Relaxed point defects in AlTaN2 (P63/mmc)

Each is one defect in a periodic cell, named by the atoms that it adds and removes. Nearby atoms may have rearranged, and its site needn't be the most stable one. Unless it was free, the lattice is the bulk crystal's, which may come from another functional.

One Al vacancy (Al23N48Ta24), relaxed in r2SCAN:
95
Lattice="-8.7275 -5.0388 0 8.7275 -5.0388 0 0 0 10.2759" pbc="T T T"
Al -1.403 -7.646 0
Al 1.404 -7.646 0
Al -5.92 -5.038 0
Al -2.909 -5.038 0
Al 0 -5.038 0
Al 2.91 -5.038 0
Al 5.921 -5.038 0
Al -4.363 -2.519 0
Al 4.364 -2.519 0
Al -1.403 -2.43 0
Al 1.404 -2.43 0
N -2.906 -8.399 1.132
N -4.356 -5.881 1.138
N -1.455 -5.87 1.138
N 1.456 -5.87 1.138
N 4.357 -5.881 1.138
N -5.821 -3.36 1.132
N -2.915 -3.363 1.138
N 0 -3.355 1.132
N 2.916 -3.363 1.138
N 0 -8.307 1.213
N -7.194 -5.923 1.213
N -1.532 -0.884 1.213
Ta -1.436 -9.247 2.537
Ta -7.29 -4.208 2.537
Ta 0.001 -1.658 2.537
Ta -5.8 -6.728 2.581
Ta -2.899 -6.718 2.566
Ta 0.001 -6.697 2.581
Ta 2.901 -6.718 2.566
Ta -4.369 -4.206 2.566
Ta -1.458 -4.19 2.566
Ta 1.459 -4.19 2.566
Ta 4.37 -4.206 2.566
Ta -2.926 -1.689 2.581
N -2.901 -8.402 4.004
N 0.001 -8.398 4
N -7.273 -5.878 4
N -4.356 -5.879 4.011
N -1.457 -5.871 4.011
N 1.458 -5.871 4.011
N 4.357 -5.879 4.011
N -5.825 -3.363 4.004
N -2.913 -3.364 4.011
N 2.914 -3.364 4.011
N 0 -3.35 4.004
N -1.454 -0.839 4
Al -4.363 -7.557 5.138
Al -1.451 -7.563 5.138
Al 1.452 -7.563 5.138
Al -8.727 -5.038 5.138
Al -5.824 -5.038 5.138
Al -2.909 -5.038 5.138
Al 0.001 -5.038 5.138
Al 2.91 -5.038 5.138
Al 5.825 -5.038 5.138
Al -4.363 -2.519 5.138
Al -1.451 -2.513 5.138
Al 1.452 -2.513 5.138
N -1.454 -9.237 6.276
N -5.825 -6.713 6.272
N -2.913 -6.712 6.265
N 0.001 -6.726 6.272
N 2.914 -6.711 6.265
N -7.273 -4.198 6.276
N -4.356 -4.197 6.265
N -1.457 -4.205 6.265
N 1.458 -4.205 6.265
N 4.357 -4.197 6.265
N -2.901 -1.674 6.272
N 0.001 -1.678 6.276
Ta -2.926 -8.387 7.695
Ta 0.001 -8.417 7.739
Ta -7.29 -5.867 7.739
Ta -4.369 -5.87 7.71
Ta -1.458 -5.886 7.71
Ta 1.459 -5.886 7.71
Ta 4.369 -5.87 7.71
Ta -2.9 -3.358 7.71
Ta 0 -3.379 7.695
Ta 2.901 -3.357 7.71
Ta -5.8 -3.348 7.695
Ta -1.437 -0.829 7.739
N -1.532 -9.192 9.063
N -5.821 -6.716 9.144
N -2.915 -6.713 9.138
N 0.001 -6.721 9.144
N 2.916 -6.713 9.138
N -7.194 -4.153 9.063
N -4.356 -4.195 9.138
N -1.455 -4.206 9.138
N 1.456 -4.206 9.138
N 4.357 -4.195 9.138
N 0.001 -1.769 9.063
N -2.906 -1.677 9.144
